Relaxed structures from a DFT study of interstitial H near the interface of amorphous SiO2 on amorphous InGaZnO4

They can include metastable forms and reference structures, such as a clean host or a free molecule. Learned potentials proposed many of the starting structures, and made any amorphous part.

A periodic cell (Ga20HIn20O150Si35Zn20, charge -1), relaxed in r2SCAN:
246
Lattice="11 0 0 0 11 0 0 0 26.3236" pbc="T T T"
Si 9.328 10.108 0.093
O 7.636 9.998 0.162
O 9.77 0.581 0.434
O 6.738 1.927 0.423
O 1.547 7.52 0.523
Zn 8.856 2.183 0.633
O 4.654 3.779 0.579
Zn 0.442 5.814 0.606
Ga 6.301 0.187 0.734
O 2.177 2.551 0.73
O 2.167 10.495 0.813
In 5.401 5.835 0.925
O 9.533 6.066 0.978
O 6.631 7.514 1.139
O 10.004 9.059 1.162
In 8.62 7.608 1.894
Ga 0.923 8.721 1.935
Zn 2.998 3.914 1.999
In 1.925 1.036 2.207
O 9.042 3.264 2.209
O 1.056 4.759 2.206
O 6.067 10.783 2.488
O 4.314 5.426 2.683
Zn 4.642 9.381 2.747
O 2.733 8.47 2.844
Ga 10.693 3.628 2.886
O 10.965 7.484 3.097
O 0.756 10.259 3.128
O 6.003 2.849 3.166
O 0.441 2.017 3.311
O 3.534 10.942 3.346
Zn 7.866 2.514 3.514
O 3.134 2.554 3.451
O 8.169 8.565 3.674
Ga 5.565 4.521 3.791
Zn 3.67 7.004 3.773
O 7.029 5.631 3.916
Zn 0.795 5.916 3.948
Zn 7.426 10.307 3.874
In 5.057 1.213 4.029
O 8.57 0.842 4.243
Ga 2.257 9.865 4.169
O 5.155 8.215 4.292
O 10.373 4.529 4.527
In 10.654 0.622 4.669
In 9.959 8.182 4.806
O 2.433 6.127 4.942
Zn 6.85 7.406 4.894
Ga 2.575 2.214 5.191
O 6.182 10.887 5.285
O 1.763 0.561 5.394
In 8.408 4.944 5.407
O 4.785 4.584 5.458
O 7.307 3.149 5.571
O 2.648 9.006 5.711
O 8.59 6.965 5.843
O 10.585 9.846 5.765
O 4.275 1.889 5.921
Zn 5.079 9.31 6.005
O 0.202 6.991 6.101
O 10.127 1.86 6.327
O 1.88 3.565 6.28
Ga 3.177 4.983 6.302
In 7.951 1.246 6.387
Zn 10.884 3.655 6.382
Ga 1.9 7.528 6.534
Ga 5.654 3.515 6.754
O 6.248 7.949 6.995
O 9.463 4.781 7.299
In 2.019 10.478 7.269
O 3.031 6.393 7.451
Ga 10.043 6.609 7.535
O 8.189 10.496 7.479
O 6.155 1.836 7.612
O 4.261 10.141 7.574
Ga 4.528 0.964 7.685
O 6.627 4.914 7.66
Zn 10.06 9.825 7.654
O 4.02 3.905 7.904
Ga 7.552 8.831 7.952
O 2.757 1.27 8.184
O 1.576 8.603 8.179
O 9.254 8.11 8.28
Zn 10.37 1.648 8.384
Zn 5.716 6.596 8.412
O 8.507 2.231 8.461
Ga 2.406 3.037 8.454
O 0.343 10.994 8.462
O 0.565 3.251 8.737
Ga 7.97 4.035 8.651
O 0.403 6.125 8.781
Ga 6.834 1.478 9.425
In 2.315 6.949 9.419
O 4.381 7.61 9.504
O 5.045 0.71 9.669
Ga 10.794 4.664 9.694
O 6.885 9.085 9.664
In 4.798 9.597 9.751
O 6.636 3.302 9.938
Zn 4.848 4.07 9.879
O 8.965 4.939 9.938
Zn 0.916 9.62 10.001
O 3.133 3.021 10.241
O 6.326 6.106 10.456
O 3.511 5.532 10.594
O 2.868 10.087 10.68
O 10.297 10.335 10.812
O 7.662 0.686 10.851
In 3.11 1.098 10.956
In 8.35 9.656 11.046
O 1.385 7.971 11.085
O 0.549 4.953 11.348
Ga 7.959 5.832 11.285
Ga 4.81 6.699 11.344
O 9.765 2.505 11.396
Zn 2.374 4.241 11.55
Ga 10.561 0.876 11.838
O 8.981 7.29 11.762
O 1.253 1.627 11.912
In 7.753 2.576 11.901
O 4.796 8.477 12.046
O 5.696 2.498 12.335
In 0.147 6.892 12.402
Zn 10.584 3.78 12.632
O 7.622 4.599 12.608
In 2.737 8.885 12.682
O 3.587 1.111 13.018
O 7.607 9.467 12.975
O 4.583 5.695 13.092
O 2.206 6.84 13.375
O 9.905 10.993 13.377
Si 5.091 1.512 13.513
O 2.466 4.141 13.474
O 1.426 10.226 13.503
O 5.896 0.105 13.609
Ga 5.761 9.168 13.565
O 10.263 5.433 13.661
Zn 8.582 7.92 13.688
O 10.498 8.401 13.774
In 5.965 4.178 13.908
Si 3.123 5.595 13.902
In 1.872 1.949 13.976
O 8.22 2.069 14.016
Zn 7.853 0.148 14.099
O 10.851 2.598 14.141
Si 10.957 9.937 14.108
O 6.604 7.704 14.437
O 4.051 9.19 14.51
O 5.101 2.491 14.774
Si 9.482 2.415 15.035
Si 9.759 5.365 15.196
O 8.63 6.553 15.366
O 3.398 5.653 15.496
O 9.146 3.929 15.582
O 6.332 5.236 15.566
Si 6.985 6.667 15.633
O 10.877 10.286 15.667
O 2.154 1.994 15.941
O 0.021 5.688 16.138
Si 4.012 9.695 16.071
O 9.677 1.351 16.198
O 5.258 10.697 16.233
O 7.761 10.936 16.208
H 9.093 9.184 16.525
O 2.682 10.466 16.536
Si 9.502 10.639 16.584
Si 3.56 5.127 17.025
Si 6.465 0.247 17.136
Si 2.411 0.974 17.131
O 4.332 3.737 17.081
O 6.677 7.323 17.074
O 4.279 8.472 17.081
O 6.244 1.823 17.417
Si 0.551 5.535 17.639
O 2.064 4.971 17.654
Si 5.278 7.486 17.873
O 3.712 1.405 18.035
Si 4.882 2.519 17.958
O 4.427 6.122 17.977
O 1.188 0.959 18.182
O 9.832 10.742 18.192
O 0.545 7.027 18.276
O 10.554 4.591 18.506
O 6.486 10.504 18.596
Si 10.821 0.724 18.983
O 10.015 2.106 19.275
O 5.746 8.08 19.32
O 5.286 3.089 19.435
O 2.597 8.131 19.573
Si 1.145 7.419 19.706
Si 10.301 3.602 19.757
Si 5.886 9.636 19.813
O 4.355 10.003 20.244
O 0.218 0.089 20.429
O 3.081 4.027 20.468
O 0.166 8.443 20.482
O 1.331 6.074 20.578
O 0.611 3.557 20.697
Si 4.665 3.874 20.677
O 9.084 4.152 20.712
O 5.224 5.393 20.847
Si 3.335 8.887 20.807
Si 1.734 4.612 21.102
O 6.727 9.834 21.182
Si 0.599 9.792 21.283
O 2.185 9.668 21.636
O 4.054 7.732 21.72
O 4.948 3.057 22.047
Si 4.996 6.457 22.041
Si 8.812 3.996 22.295
O 6.479 6.972 22.396
O 7.529 3.064 22.562
O 1.883 4.755 22.704
O 10.843 9.844 22.697
Si 6.758 10.39 22.721
O 6.07 0.854 22.846
O 8.9 8.065 22.842
Si 6.095 2.451 23
O 10.146 3.45 23.025
O 8.339 10.633 23.049
O 8.533 5.438 23.056
Si 7.84 6.92 23.22
O 4.346 5.628 23.308
Si 9.444 9.51 23.384
O 6.112 9.374 23.783
Si 2.904 5.114 23.887
O 5.764 2.881 24.533
Si 10.575 3.468 24.592
O 2.346 6.402 24.717
O 0.754 2.39 24.827
O 2.975 3.758 24.793
O 7.557 6.968 24.828
O 9.704 9.472 24.973
O 3.013 0.979 25.112
O 2.837 9.132 25.076
O 10.909 4.963 25.18
Si 2.265 2.421 25.434
O 9.149 3.195 25.356
In 8.701 5.302 25.612
In 6.173 8.505 25.616
Si 2.746 7.621 25.709
Si 3.183 10.528 25.88
Si 5.953 3.236 26.099
O 4.299 7.316 26.183
O 6.875 4.585 26.297
O 4.796 10.346 26.315

A periodic cell (Ga20HIn20O150Si35Zn20, charge -1), relaxed in r2SCAN:
246
Lattice="11 0 0 0 11 0 0 0 26.3236" pbc="T T T"
Si 9.318 10.085 0.11
O 4.739 10.295 0.093
O 7.626 9.975 0.169
O 6.718 1.895 0.391
O 9.757 0.557 0.454
O 1.549 7.474 0.522
Zn 8.83 2.151 0.644
O 4.642 3.758 0.565
Zn 0.465 5.779 0.599
Ga 6.28 0.162 0.732
O 2.163 2.511 0.73
O 2.074 10.44 0.8
In 5.42 5.794 0.955
O 9.564 6.016 1.019
O 6.685 7.447 1.155
O 10.003 9.034 1.166
In 8.668 7.564 1.948
Ga 0.908 8.73 1.91
Zn 2.987 3.892 1.991
In 1.871 1.014 2.198
O 9.016 3.256 2.2
O 1.055 4.742 2.209
O 6.065 10.804 2.491
O 4.295 5.406 2.679
Zn 4.613 9.401 2.692
O 2.671 8.47 2.828
Ga 10.665 3.637 2.88
O 10.918 7.49 3.093
O 0.716 10.267 3.129
O 5.987 2.864 3.157
O 0.412 2.026 3.306
O 3.496 10.938 3.292
O 3.119 2.543 3.435
Zn 7.844 2.515 3.513
Zn 3.637 7.005 3.728
O 8.162 8.585 3.683
Ga 5.558 4.529 3.798
O 7.022 5.649 3.899
Zn 0.771 5.929 3.932
Zn 7.38 10.312 3.911
In 5.014 1.221 3.991
O 5.118 8.216 4.198
Ga 2.229 9.868 4.153
O 8.542 0.848 4.262
O 10.339 4.557 4.508
In 10.637 0.63 4.668
In 9.948 8.214 4.819
O 2.407 6.155 4.923
Zn 6.808 7.424 4.857
Ga 2.56 2.239 5.178
O 6.08 10.876 5.259
O 1.769 0.577 5.364
In 8.386 4.985 5.414
O 4.772 4.632 5.456
O 7.282 3.188 5.559
O 2.673 9.014 5.691
O 10.69 9.843 5.763
O 4.272 1.94 5.897
O 8.57 7.007 5.858
Zn 4.969 9.305 5.941
O 0.183 7.008 6.106
O 1.86 3.598 6.242
O 10.134 1.899 6.304
Ga 3.149 5.009 6.282
In 7.959 1.314 6.389
Zn 10.874 3.699 6.361
Ga 1.881 7.554 6.52
Ga 5.623 3.538 6.742
O 6.181 7.928 6.865
In 1.987 10.508 7.239
O 9.453 4.815 7.294
O 8.224 10.459 7.256
O 2.979 6.401 7.444
Ga 10.023 6.646 7.544
Ga 4.503 0.977 7.635
O 6.134 1.846 7.597
O 6.61 4.942 7.646
Zn 10.066 9.839 7.633
O 4.221 10.161 7.555
Ga 7.513 8.837 7.753
O 4.001 3.932 7.891
O 2.737 1.305 8.125
O 1.559 8.636 8.166
O 9.204 8.151 8.271
O 0.32 0.034 8.438
Zn 10.364 1.695 8.36
O 8.491 2.264 8.417
Zn 5.702 6.626 8.379
Ga 2.399 3.056 8.46
Ga 7.95 4.062 8.643
O 0.56 3.29 8.72
O 0.364 6.178 8.806
Ga 6.764 1.526 9.412
In 2.296 6.977 9.416
O 6.814 9.164 9.428
O 4.37 7.614 9.454
O 5.002 0.734 9.661
Ga 10.776 4.689 9.686
In 4.742 9.608 9.708
O 6.606 3.338 9.919
Zn 4.828 4.12 9.851
O 8.948 4.929 9.943
Zn 0.939 9.651 9.983
O 3.131 3.034 10.237
O 6.326 6.147 10.474
O 3.494 5.553 10.572
O 7.695 0.725 10.747
In 8.345 9.664 10.748
O 2.833 10.131 10.677
O 10.302 10.338 10.773
In 3.174 1.123 10.984
O 1.386 8.001 11.096
O 0.554 4.955 11.332
Ga 7.958 5.845 11.307
Ga 4.787 6.713 11.336
O 9.789 2.509 11.402
Zn 2.376 4.26 11.541
O 9.036 7.262 11.726
Ga 10.594 0.878 11.793
O 1.293 1.592 11.933
In 7.769 2.554 11.892
O 4.652 8.47 12.014
O 5.717 2.469 12.328
In 0.107 6.9 12.362
O 7.371 9.351 12.474
Zn 10.601 3.803 12.629
O 7.63 4.566 12.601
In 2.671 8.908 12.747
O 3.63 1.087 13.055
O 4.562 5.678 13.067
O 9.991 0.025 13.344
O 2.185 6.84 13.385
Ga 5.747 9.16 13.439
Si 5.15 1.491 13.53
O 2.455 4.138 13.466
O 5.965 0.092 13.624
Zn 8.524 8.187 13.603
O 10.278 5.448 13.658
O 10.505 8.405 13.734
O 1.436 10.222 13.773
In 5.963 4.197 13.897
Si 3.11 5.598 13.89
Zn 7.95 10.941 13.932
O 8.231 1.94 14.016
In 1.897 1.955 13.977
O 10.855 2.619 14.146
Si 10.894 9.918 14.159
O 6.593 7.669 14.279
O 4.121 9.238 14.514
O 5.147 2.49 14.779
H 8.248 9.592 14.781
Si 9.452 2.477 14.968
Si 9.723 5.413 15.172
O 8.632 6.61 15.39
O 9.046 3.973 15.472
O 6.331 5.287 15.539
O 3.411 5.655 15.48
Si 6.981 6.726 15.548
O 10.511 10.114 15.738
O 2.171 2.096 15.949
Si 4.127 9.748 16.067
O 10.985 5.627 16.156
O 9.718 1.547 16.264
O 5.486 10.602 16.311
O 2.821 10.605 16.469
Si 9.591 0 16.733
O 7.997 10.752 16.845
Si 3.601 5.149 17.008
O 6.625 7.445 16.962
Si 2.547 1.082 17.112
O 4.431 3.787 17.065
O 4.204 8.522 17.111
Si 6.545 0.225 17.35
O 6.38 1.839 17.404
O 2.103 4.974 17.635
Si 0.568 5.483 17.634
Si 5.265 7.546 17.833
Si 5.025 2.578 17.922
O 3.868 1.458 17.989
O 4.452 6.16 17.957
O 1.376 1.071 18.228
O 10.155 10.715 18.219
O 0.516 6.97 18.297
O 10.626 4.493 18.515
O 6.316 10.667 18.858
Si 0.071 0.723 19.074
O 5.749 8.117 19.289
O 10.135 2.018 19.358
O 5.386 3.129 19.414
O 2.558 8.065 19.639
Si 1.09 7.377 19.733
Si 10.387 3.541 19.793
Si 5.803 9.613 19.944
O 3.16 4.132 20.424
O 4.277 9.906 20.421
O 0.502 0.052 20.475
O 0.116 8.428 20.489
O 1.246 6.039 20.623
O 0.707 3.499 20.722
Si 4.73 3.868 20.665
O 9.144 4.083 20.711
O 5.377 5.335 20.919
Si 3.294 8.738 20.921
Si 1.788 4.607 21.107
Si 0.623 9.716 21.35
O 6.676 9.732 21.298
O 4.043 7.564 21.762
O 2.148 9.429 21.827
O 4.931 2.986 22.01
Si 5.06 6.368 22.117
Si 8.82 3.945 22.287
O 7.518 3.027 22.53
O 6.493 6.987 22.484
O 1.962 4.728 22.702
O 10.771 9.894 22.688
Si 6.7 10.345 22.811
O 6.037 0.822 22.878
O 8.925 8.037 22.86
Si 6.082 2.421 22.989
O 10.143 3.392 23.03
O 8.546 5.398 23.019
O 8.277 10.59 23.141
Si 7.886 6.875 23.247
O 4.428 5.521 23.377
Si 9.417 9.492 23.419
Si 2.958 5.043 23.916
O 6.025 9.369 23.887
O 5.758 2.885 24.511
Si 10.569 3.42 24.599
O 2.4 6.328 24.745
O 0.742 2.333 24.829
O 2.979 3.672 24.791
O 7.628 6.925 24.857
O 9.717 9.446 24.996
O 2.998 0.911 25.13
O 2.843 9.071 25.091
O 10.912 4.914 25.181
Si 2.251 2.355 25.439
O 9.141 3.155 25.362
In 8.717 5.253 25.669
Si 2.766 7.564 25.731
In 6.203 8.438 25.668
Si 3.148 10.466 25.91
Si 5.939 3.212 26.084
O 4.317 7.281 26.226
O 6.874 4.549 26.302

A periodic cell (Ga20HIn20O150Si35Zn20, charge -1), relaxed in r2SCAN:
246
Lattice="11 0 0 0 11 0 0 0 26.3236" pbc="T T T"
O 6.914 4.539 0.028
O 4.791 10.292 0.038
Si 9.349 10.074 0.094
O 7.656 9.961 0.169
O 9.79 0.547 0.429
O 6.745 1.881 0.409
O 1.572 7.471 0.53
Zn 8.862 2.14 0.63
O 4.67 3.749 0.569
Zn 0.473 5.776 0.599
Ga 6.309 0.144 0.738
O 2.194 2.506 0.736
O 2.148 10.441 0.82
In 5.432 5.792 0.956
O 9.569 6.025 0.995
O 6.676 7.462 1.153
O 10.033 9.028 1.159
In 8.667 7.572 1.913
Ga 0.937 8.705 1.929
Zn 3.003 3.88 2
In 1.917 1.002 2.213
O 9.04 3.227 2.201
O 1.066 4.725 2.207
O 6.07 10.763 2.495
O 4.302 5.394 2.685
Zn 4.633 9.367 2.738
Ga 10.688 3.607 2.88
O 2.719 8.45 2.853
O 10.958 7.47 3.103
O 0.754 10.245 3.136
O 5.997 2.825 3.165
O 0.44 2 3.315
O 3.526 10.919 3.346
O 3.135 2.53 3.461
Zn 7.861 2.492 3.512
O 8.177 8.554 3.668
Ga 5.554 4.492 3.798
Zn 3.662 6.979 3.771
O 7.015 5.609 3.897
Zn 0.796 5.898 3.93
Zn 7.417 10.286 3.886
In 5.046 1.194 4.033
Ga 2.251 9.845 4.181
O 8.564 0.821 4.251
O 5.141 8.197 4.275
O 10.358 4.526 4.507
In 10.653 0.602 4.67
In 9.952 8.157 4.823
O 2.416 6.123 4.95
Zn 6.835 7.395 4.866
Ga 2.574 2.208 5.203
O 6.159 10.862 5.287
O 1.77 0.551 5.404
In 8.387 4.941 5.402
O 4.768 4.574 5.457
O 7.297 3.134 5.566
O 2.661 8.991 5.723
O 8.556 6.96 5.835
O 10.612 9.821 5.759
O 4.277 1.89 5.935
Zn 5.04 9.296 6.004
O 0.185 6.971 6.134
O 10.129 1.864 6.31
O 1.871 3.56 6.287
Zn 10.88 3.662 6.344
Ga 3.166 4.982 6.313
In 7.949 1.237 6.385
Ga 1.886 7.522 6.544
Ga 5.634 3.499 6.754
O 6.212 7.932 6.97
O 9.459 4.765 7.277
In 2.028 10.476 7.28
O 8.204 10.467 7.433
O 3.016 6.39 7.466
O 6.157 1.816 7.622
O 6.618 4.907 7.63
Ga 10.046 6.583 7.581
Zn 10.071 9.797 7.644
O 4.245 10.142 7.592
Ga 4.524 0.959 7.702
O 4.018 3.917 7.909
Ga 7.529 8.815 7.903
O 2.76 1.281 8.212
O 1.545 8.602 8.187
Zn 10.39 1.655 8.346
O 9.231 8.097 8.278
Zn 5.646 6.6 8.38
O 0.341 10.992 8.437
O 8.515 2.213 8.454
Ga 2.409 3.052 8.48
Ga 7.974 4.025 8.597
O 0.567 3.243 8.786
O 0.384 6.094 8.829
Ga 6.842 1.459 9.432
In 2.269 6.971 9.443
O 4.339 7.632 9.495
O 6.865 9.111 9.61
O 5.053 0.706 9.698
Ga 10.77 4.63 9.764
In 4.777 9.599 9.799
O 6.642 3.3 9.902
Zn 4.86 4.132 9.906
O 8.933 4.965 9.886
Zn 0.915 9.671 10.027
O 3.158 3.066 10.256
O 6.229 6.071 10.416
O 3.441 5.577 10.62
O 2.831 10.145 10.729
O 10.301 10.436 10.79
O 7.7 0.707 10.88
In 8.402 9.596 10.934
In 3.145 1.149 10.971
O 1.371 8.023 11.13
Ga 7.911 5.896 11.186
O 9.771 2.67 11.406
O 0.514 4.981 11.41
Ga 4.75 6.736 11.355
Zn 2.335 4.25 11.565
O 8.925 7.374 11.578
Ga 10.554 1.02 11.764
In 7.73 2.696 11.805
O 1.274 1.661 11.898
O 4.737 8.546 12.008
O 5.694 2.574 12.307
In 0.224 6.882 12.493
O 7.638 4.686 12.552
In 2.668 8.995 12.736
Zn 10.404 4.01 12.771
O 7.578 9.453 12.858
O 3.594 1.198 13.046
O 4.601 5.716 13.075
O 9.909 0.14 13.32
O 2.255 6.903 13.421
Si 5.112 1.603 13.5
O 2.471 4.191 13.485
Zn 8.568 7.882 13.491
Ga 5.71 9.258 13.513
O 5.906 0.175 13.569
Zn 7.893 0.219 13.634
O 10.468 8.522 13.566
O 1.381 10.329 13.728
O 10.194 5.631 13.795
Si 3.158 5.63 13.915
In 1.851 2.047 13.961
O 8.175 2.097 13.959
In 6.055 4.272 13.95
O 10.819 2.661 14.109
Si 10.839 10.004 14.063
O 6.352 7.808 14.412
O 3.997 9.324 14.482
O 5.179 2.567 14.769
Si 9.414 2.579 14.936
O 8.557 6.868 15.123
O 8.995 4.053 15.383
Si 9.678 5.562 15.501
O 3.483 5.655 15.497
O 6.384 5.386 15.575
Si 6.955 6.862 15.566
O 10.355 10.104 15.623
O 2.158 2.043 15.934
O 0.289 5.467 16.002
Si 4.03 9.723 16.067
O 9.648 1.591 16.199
O 5.364 10.626 16.246
O 7.889 10.737 16.476
Si 9.486 0.038 16.609
O 2.727 10.535 16.553
H 9.217 5.798 16.925
Si 3.679 5.125 17.017
O 6.696 7.513 17.03
Si 2.482 1.049 17.126
O 4.506 3.76 17.057
O 4.228 8.478 17.07
Si 6.506 0.177 17.226
O 6.349 1.778 17.392
Si 0.67 5.408 17.558
O 2.216 4.921 17.689
Si 5.3 7.541 17.845
Si 5.008 2.529 17.933
O 3.804 1.45 17.998
O 4.537 6.133 17.958
O 9.961 10.765 18.122
O 1.268 1.029 18.199
O 0.585 6.904 18.22
O 10.737 4.424 18.471
O 6.423 10.544 18.719
Si 10.936 0.701 19.016
O 5.736 8.087 19.322
O 10.062 2.021 19.351
O 5.39 3.058 19.429
O 2.597 8.044 19.568
Si 1.147 7.311 19.66
Si 10.402 3.536 19.764
Si 5.842 9.61 19.892
O 4.308 9.937 20.325
O 3.158 4 20.45
O 0.152 8.337 20.431
O 0.327 10.967 20.393
O 1.331 5.986 20.563
O 0.697 3.452 20.728
Si 4.737 3.824 20.67
O 9.182 4.125 20.694
Si 3.32 8.765 20.831
O 5.317 5.327 20.872
Si 1.798 4.546 21.096
O 6.698 9.789 21.248
Si 0.603 9.656 21.271
O 4.059 7.614 21.72
O 2.16 9.486 21.694
O 4.987 2.989 22.035
Si 5.04 6.38 22.064
Si 8.859 3.952 22.268
O 6.496 6.953 22.426
O 7.574 3.008 22.508
O 1.951 4.713 22.694
O 10.813 9.789 22.656
Si 6.749 10.349 22.783
O 6.088 0.821 22.912
O 8.913 8.012 22.855
Si 6.143 2.422 23.002
O 10.179 3.406 23.023
O 8.55 5.385 23.031
O 8.333 10.58 23.091
Si 7.865 6.858 23.23
O 4.406 5.549 23.336
Si 9.444 9.458 23.395
O 6.094 9.339 23.839
Si 2.952 5.051 23.898
O 5.83 2.905 24.522
Si 10.593 3.422 24.593
O 2.394 6.335 24.734
O 0.768 2.341 24.836
O 3 3.687 24.791
O 7.589 6.902 24.84
O 9.735 9.43 24.978
O 3.023 0.918 25.128
O 2.856 9.074 25.09
O 10.929 4.916 25.182
Si 2.279 2.363 25.441
O 9.163 3.151 25.351
In 8.727 5.252 25.641
In 6.202 8.442 25.648
Si 2.776 7.563 25.724
Si 3.186 10.47 25.9
Si 5.979 3.208 26.104
O 4.328 7.27 26.21

A periodic cell (Ga20HIn20O150Si35Zn20, net moment 1 μB), relaxed in r2SCAN:
246
Lattice="11 0 0 0 11 0 0 0 26.3236" pbc="T T T"
O 6.868 4.56 0.012
Si 9.31 10.086 0.107
O 4.74 10.314 0.068
O 7.617 9.988 0.157
O 9.76 0.562 0.42
O 6.714 1.907 0.389
O 1.542 7.49 0.515
Zn 8.837 2.158 0.613
O 4.625 3.764 0.569
Zn 0.456 5.793 0.59
Ga 6.277 0.173 0.727
O 2.142 2.516 0.725
O 2.086 10.442 0.807
In 5.402 5.82 0.946
O 9.557 6.034 1.013
O 6.656 7.485 1.161
O 9.988 9.051 1.185
In 8.645 7.57 1.947
Ga 0.915 8.736 1.907
Zn 3.007 3.892 1.973
In 1.901 1.016 2.201
O 9.063 3.242 2.184
O 1.078 4.748 2.194
O 6.077 10.799 2.491
O 4.314 5.416 2.69
Zn 4.634 9.387 2.687
O 2.704 8.466 2.827
Ga 10.704 3.628 2.87
O 10.954 7.494 3.097
O 0.74 10.266 3.145
O 6.032 2.868 3.162
O 3.525 10.94 3.314
O 0.474 2.04 3.352
O 3.168 2.55 3.432
Zn 7.886 2.498 3.489
Zn 3.675 7.009 3.737
O 8.173 8.55 3.722
Ga 5.586 4.534 3.788
O 7.049 5.657 3.924
Zn 0.818 5.927 3.894
Zn 7.417 10.297 3.871
In 5.054 1.224 3.989
Ga 2.263 9.852 4.146
O 8.577 0.83 4.236
O 5.147 8.233 4.237
O 10.383 4.55 4.509
In 10.659 0.617 4.67
In 9.981 8.191 4.825
O 2.431 6.156 4.936
Zn 6.838 7.415 4.89
Ga 2.581 2.231 5.158
O 6.171 10.909 5.284
O 1.781 0.582 5.395
In 8.424 4.958 5.394
O 4.801 4.606 5.453
O 7.314 3.161 5.591
O 2.694 9.025 5.703
O 10.647 9.845 5.793
O 4.288 1.913 5.912
O 8.624 6.975 5.926
Zn 5.032 9.324 5.941
O 0.217 7.008 6.135
O 10.111 1.879 6.314
O 1.897 3.568 6.283
Zn 10.895 3.667 6.317
Ga 3.185 4.995 6.273
In 7.921 1.229 6.355
Ga 1.929 7.537 6.5
Ga 5.668 3.513 6.73
O 6.213 7.937 6.912
In 2.03 10.505 7.238
O 9.469 4.759 7.316
O 3.063 6.404 7.435
O 8.207 10.483 7.438
Ga 10.013 6.633 7.529
Ga 4.558 0.983 7.631
O 6.177 1.842 7.647
O 4.284 10.163 7.568
O 6.62 4.907 7.676
Zn 10.07 9.833 7.657
Ga 7.536 8.816 7.835
O 4.037 3.911 7.896
O 2.811 1.262 8.244
O 1.62 8.627 8.179
Zn 10.398 1.665 8.312
Zn 5.666 6.602 8.329
Ga 2.424 3.042 8.429
O 9.225 8.132 8.357
O 0.366 0.013 8.458
O 8.521 2.176 8.524
Ga 8.006 4.01 8.584
O 0.59 3.243 8.739
O 0.366 6.162 8.812
In 2.31 6.94 9.38
Ga 6.889 1.436 9.485
O 4.371 7.635 9.491
O 6.848 9.104 9.549
O 5.118 0.702 9.736
Ga 10.806 4.649 9.668
In 4.774 9.619 9.686
Zn 4.875 4.099 9.799
O 6.67 3.299 9.933
Zn 0.981 9.631 9.928
O 8.966 4.877 9.95
O 3.158 3.05 10.238
O 6.319 6.155 10.412
O 3.528 5.556 10.557
O 2.874 10.122 10.746
In 8.436 9.409 10.807
O 10.319 10.256 10.766
In 3.184 1.134 10.907
O 7.769 0.674 11.015
O 1.438 8.01 11.081
Ga 7.958 5.886 11.174
O 0.613 4.952 11.31
Ga 4.792 6.757 11.28
O 9.835 2.574 11.378
Ga 10.53 0.879 11.634
Zn 2.473 4.264 11.563
O 9.054 7.311 11.616
In 7.807 2.83 11.771
O 1.257 1.505 11.895
O 4.76 8.505 12.063
O 5.739 2.59 12.304
In 0.232 6.861 12.308
Zn 10.809 3.759 12.631
O 7.609 4.771 12.606
In 2.683 8.97 12.694
O 7.516 9.27 12.783
O 3.647 1.151 13.012
Zn 7.905 0.272 13.133
O 4.542 5.791 13.069
O 9.908 0.047 13.263
O 2.178 6.951 13.438
O 5.978 0.191 13.546
Si 5.146 1.612 13.486
O 2.418 4.243 13.47
Zn 8.665 7.89 13.516
Ga 5.713 9.329 13.457
O 10.282 5.482 13.601
O 10.525 8.418 13.638
In 5.925 4.298 13.827
O 1.371 10.303 13.818
O 8.214 2.107 13.864
Si 3.091 5.673 13.902
In 1.786 1.613 13.951
Si 10.807 9.944 14.082
O 10.865 2.625 14.188
O 4.083 9.269 14.502
O 5.203 2.58 14.756
Si 9.398 2.529 14.894
Si 9.762 5.424 15.116
O 6.748 8.333 15.061
O 6.232 5.636 15.31
O 8.665 6.69 15.28
O 9.012 4.033 15.433
O 3.399 5.703 15.5
H 7.078 9.077 15.612
O 10.255 10.056 15.616
Si 7.09 6.827 15.798
O 2.192 1.841 15.886
O 10.973 5.659 16.135
Si 4.11 9.669 16.093
O 9.53 1.548 16.174
O 5.347 10.702 16.238
Si 9.419 0.004 16.622
O 7.824 10.636 16.576
O 2.779 10.377 16.658
O 4.413 3.769 17.029
Si 3.568 5.131 17.006
O 4.504 8.415 17.019
Si 2.504 0.928 17.145
Si 6.454 0.215 17.282
O 6.332 1.818 17.419
O 6.835 7.144 17.351
O 2.066 4.92 17.605
Si 0.551 5.486 17.625
Si 4.96 2.559 17.929
O 3.803 1.43 17.997
O 4.407 6.109 18.011
Si 5.336 7.42 17.98
O 9.946 10.76 18.118
O 1.275 0.955 18.193
O 0.544 6.981 18.258
O 10.57 4.525 18.485
O 6.328 10.544 18.747
Si 10.924 0.703 19.009
O 10.066 2.051 19.262
O 5.336 3.129 19.402
O 5.701 8.074 19.417
O 2.558 8.094 19.605
Si 1.108 7.369 19.711
Si 10.328 3.555 19.76
Si 5.793 9.62 19.954
O 0.277 0.009 20.412
O 3.104 4.032 20.423
O 4.265 9.956 20.376
O 0.106 8.383 20.474
O 1.284 6.013 20.56
O 0.645 3.493 20.683
Si 4.684 3.866 20.667
O 9.095 4.088 20.685
O 5.255 5.372 20.87
Si 3.268 8.798 20.892
Si 1.751 4.571 21.095
Si 0.549 9.709 21.314
O 6.677 9.819 21.277
O 2.106 9.533 21.735
O 3.995 7.634 21.765
O 4.938 3.009 22.011
Si 4.992 6.402 22.092
Si 8.799 3.962 22.274
O 6.446 6.981 22.439
O 7.515 3.026 22.524
O 1.909 4.722 22.686
O 10.748 9.851 22.681
O 8.86 8.051 22.848
Si 6.698 10.378 22.82
O 6.021 0.845 22.912
Si 6.078 2.445 23.006
O 10.135 3.427 23.006
O 8.511 5.416 22.981
O 8.275 10.613 23.149
Si 7.829 6.88 23.229
O 4.364 5.543 23.338
Si 9.388 9.484 23.426
Si 2.906 5.058 23.902
O 6.026 9.362 23.854
O 5.754 2.931 24.517
Si 10.549 3.442 24.58
O 2.355 6.354 24.718
O 0.718 2.352 24.816
O 2.948 3.694 24.786
O 7.567 6.912 24.837
O 9.699 9.419 24.999
O 2.975 0.925 25.121
O 2.828 9.09 25.076
O 10.892 4.933 25.17
O 9.115 3.175 25.331
Si 2.226 2.368 25.433
In 8.697 5.272 25.669
Si 2.745 7.58 25.711
In 6.178 8.459 25.659
Si 3.141 10.48 25.899
Si 5.932 3.229 26.099
O 4.299 7.285 26.191
